Relaxed crystal structures

Au2Ga2Sn (I4/mmm), relaxed in r2SCAN:
{"group": "I4/mmm", "cell": {"a": 3.972, "c": 12.483}, "sites": [["Sn", "2a", 0, 0, 0], ["Ga", "4d", 0, 0.5, 0.25], ["Au", "4e", 0, 0, 0.3885]]}

Au2InAl2 (I4/mmm), relaxed in r2SCAN:
{"group": "I4/mmm", "cell": {"a": 4.03, "c": 11.98}, "sites": [["In", "2a", 0, 0, 0], ["Al", "4d", 0, 0.5, 0.25], ["Au", "4e", 0, 0, 0.3826]]}

BaAu2Sb2 (I4/mmm), relaxed in r2SCAN:
{"group": "I4/mmm", "cell": {"a": 4.918, "c": 11.177}, "sites": [["Ba", "2a", 0, 0, 0], ["Sb", "4d", 0, 0.5, 0.25], ["Au", "4e", 0, 0, 0.3769]]}

Zr2AuH2 (I4/mmm), relaxed in r2SCAN:
{"group": "I4/mmm", "cell": {"a": 3.291, "c": 12.456}, "sites": [["Au", "2a", 0, 0, 0], ["H", "4d", 0, 0.5, 0.25], ["Zr", "4e", 0, 0, 0.3552]]}

ThAu2Al2 (I4/mmm), relaxed in r2SCAN:
{"group": "I4/mmm", "cell": {"a": 4.27, "c": 11.178}, "sites": [["Th", "2a", 0, 0, 0], ["Al", "4d", 0, 0.5, 0.25], ["Au", "4e", 0, 0, 0.3775]]}

Au2Ga2Sb (I4/mmm), relaxed in PBEsol:
{"group": "I4/mmm", "cell": {"a": 3.962, "c": 12.303}, "sites": [["Sb", "2a", 0, 0, 0], ["Ga", "4d", 0, 0.5, 0.25], ["Au", "4e", 0, 0, 0.3886]]}

Au2Ga2Sb (I4/mmm), relaxed in r2SCAN:
{"group": "I4/mmm", "cell": {"a": 3.999, "c": 12.353}, "sites": [["Sb", "2a", 0, 0, 0], ["Ga", "4d", 0, 0.5, 0.25], ["Au", "4e", 0, 0, 0.3873]]}

Au2Zn2Sb (I4/mmm), relaxed in PBEsol:
{"group": "I4/mmm", "cell": {"a": 3.781, "c": 12.804}, "sites": [["Sb", "2a", 0, 0, 0], ["Zn", "4d", 0, 0.5, 0.25], ["Au", "4e", 0, 0, 0.391]]}

Au2Ga2Te (I4/mmm), relaxed in PBEsol:
{"group": "I4/mmm", "cell": {"a": 4.059, "c": 12.093}, "sites": [["Te", "2a", 0, 0, 0], ["Ga", "4d", 0, 0.5, 0.25], ["Au", "4e", 0, 0, 0.3863]]}

Au2Zn2Sn (I4/mmm), relaxed in r2SCAN:
{"group": "I4/mmm", "cell": {"a": 3.795, "c": 13.003}, "sites": [["Sn", "2a", 0, 0, 0], ["Zn", "4d", 0, 0.5, 0.25], ["Au", "4e", 0, 0, 0.3906]]}

Au2Zn2Sn (I4/mmm), relaxed in PBEsol:
{"group": "I4/mmm", "cell": {"a": 3.743, "c": 13.01}, "sites": [["Sn", "2a", 0, 0, 0], ["Zn", "4d", 0, 0.5, 0.25], ["Au", "4e", 0, 0, 0.3917]]}
